Relaxed crystal structures

Li8B7 (P-6m2), relaxed in PBE:
{"group": "P-6m2", "cell": {"a": 3.984, "c": 11.044}, "sites": [["Li", "1c", "1/3", "2/3", 0], ["Li", "2h", "1/3", "2/3", 0.2479], ["Li", "1d", "1/3", "2/3", 0.5], ["Li", "2i", "2/3", "1/3", 0.1235], ["Li", "2i", "2/3", "1/3", 0.3735], ["B", "1a", 0, 0, 0], ["B", "2g", 0, 0, 0.1429], ["B", "2g", 0, 0, 0.2858], ["B", "2g", 0, 0, 0.4286]]}

Li6B5 (P-6m2), relaxed in PBE:
{"group": "P-6m2", "cell": {"a": 3.98, "c": 7.945}, "sites": [["Li", "1c", "1/3", "2/3", 0], ["Li", "2h", "1/3", "2/3", 0.3318], ["Li", "2i", "2/3", "1/3", 0.1651], ["Li", "1f", "2/3", "1/3", 0.5], ["B", "1a", 0, 0, 0], ["B", "2g", 0, 0, 0.2001], ["B", "2g", 0, 0, 0.4001]]}

Li3Si (R-3m), relaxed in PBE:
{"group": "R-3m", "cell": {"a": 4.38, "c": 20.924}, "sites": [["Si", "6c", 0, 0, 0.0617], ["Li", "6c", 0, 0, 0.1942], ["Li", "6c", 0, 0, 0.315], ["Li", "6c", 0, 0, 0.4329]]}

Li7B6 (P-6m2), relaxed in PBE:
{"group": "P-6m2", "cell": {"a": 4.01, "c": 9.534}, "sites": [["Li", "1a", 0, 0, 0], ["Li", "2g", 0, 0, 0.3123], ["Li", "2h", "1/3", "2/3", 0.1323], ["Li", "2h", "1/3", "2/3", 0.3835], ["B", "2i", "2/3", "1/3", 0.082], ["B", "2i", "2/3", "1/3", 0.251], ["B", "2i", "2/3", "1/3", 0.4165]]}

Li3Si (R-3m), relaxed in PBE:
{"group": "R-3m", "cell": {"a": 4.381, "c": 41.878}, "sites": [["Si", "6c", 0, 0, 0.0285], ["Li", "6c", 0, 0, 0.0928], ["Li", "6c", 0, 0, 0.153], ["Si", "6c", 0, 0, 0.2168], ["Li", "6c", 0, 0, 0.2788], ["Li", "6c", 0, 0, 0.3403], ["Li", "6c", 0, 0, 0.4038], ["Li", "6c", 0, 0, 0.4642]]}
